Relaxed structures: In0.5625Al0.0625Ga0.375As/In0.5625Al0.4375As on InP(001)

Each layer is strained to the substrate's lattice, and an alloy is one quasirandom cell.

A superlattice of the two layers (Al13As48Ga7In28), relaxed in r2SCAN:
96
Lattice="8.3226 0 0 0 8.3226 0 0 0 35.4337" pbc="T T T"
Al 4.197 4.161 0.695
In 8.288 4.167 0.681
In 8.281 8.322 0.696
In 4.196 8.32 0.753
As 2.176 4.159 2.075
As 6.149 4.098 2.196
As 2.061 8.314 2.244
As 6.256 0.08 2.362
In 2.09 2.137 3.722
Ga 6.232 2.147 3.704
In 2.092 6.175 3.734
In 6.231 6.191 3.773
As 4.272 2.181 5.188
As 8.213 2.191 5.171
As 0.01 6.136 5.311
As 4.152 6.142 5.331
In 4.199 0.042 6.702
In 8.283 0.042 6.704
Ga 4.198 4.119 6.702
Ga 8.288 4.121 6.695
As 2.08 4.053 8.015
As 6.246 4.155 8.126
As 2.089 0.105 8.211
As 6.231 8.318 8.32
Ga 2.093 2.137 9.551
Ga 6.234 2.128 9.571
In 2.098 6.185 9.574
Ga 6.234 6.186 9.586
As 0.005 2.108 10.882
As 4.16 2.204 10.94
As 8.219 6.23 11.005
As 4.274 6.125 11.066
In 4.194 0.046 12.442
In 8.279 0.053 12.502
Al 4.197 4.12 12.487
In 8.288 4.123 12.524
As 2.193 4.155 13.895
As 2.102 0.001 13.985
As 6.129 4.034 14.012
As 6.206 0.13 14.101
In 2.123 2.106 15.516
In 2.134 6.211 15.506
In 6.197 6.219 15.469
Ga 6.191 2.111 15.551
As 8.228 2.087 16.927
As 8.31 6.238 16.973
As 4.248 2.168 17.075
As 4.186 6.153 17.122
In 8.28 0.006 18.526
Al 4.197 4.158 18.531
In 8.285 4.155 18.513
In 4.196 0.005 18.578
As 2.172 4.229 19.923
As 6.148 4.155 20.038
As 2.063 8.248 20.081
As 6.254 0.007 20.196
Al 2.089 6.186 21.41
Al 6.23 6.192 21.444
In 2.09 2.13 21.495
Al 6.23 2.131 21.466
As 0.003 6.122 22.772
As 4.154 6.136 22.788
As 4.28 2.176 22.936
As 8.204 2.185 22.916
Al 4.192 4.2 24.311
Al 8.29 4.198 24.309
In 4.195 8.275 24.314
In 8.281 8.275 24.313
As 2.079 4.168 25.604
As 6.242 4.283 25.719
As 2.086 0.004 25.817
As 6.228 8.218 25.934
In 6.228 2.147 27.284
In 2.098 2.151 27.284
In 2.097 6.182 27.285
Al 6.23 6.187 27.283
As 8.214 6.218 28.701
As 0.003 2.091 28.828
As 4.275 6.111 28.767
As 4.162 2.202 28.893
Al 4.196 4.2 30.312
In 8.287 4.199 30.34
In 4.196 8.278 30.257
In 8.282 8.273 30.321
As 2.189 4.296 31.729
As 6.131 4.17 31.843
As 2.107 8.194 31.813
As 6.207 8.317 31.927
In 2.127 2.106 33.179
Al 6.199 2.105 33.217
Al 6.205 6.22 33.235
Al 2.127 6.217 33.253
As 8.313 6.238 34.522
As 8.23 2.087 34.562
As 4.258 2.164 34.709
As 4.183 6.157 34.67
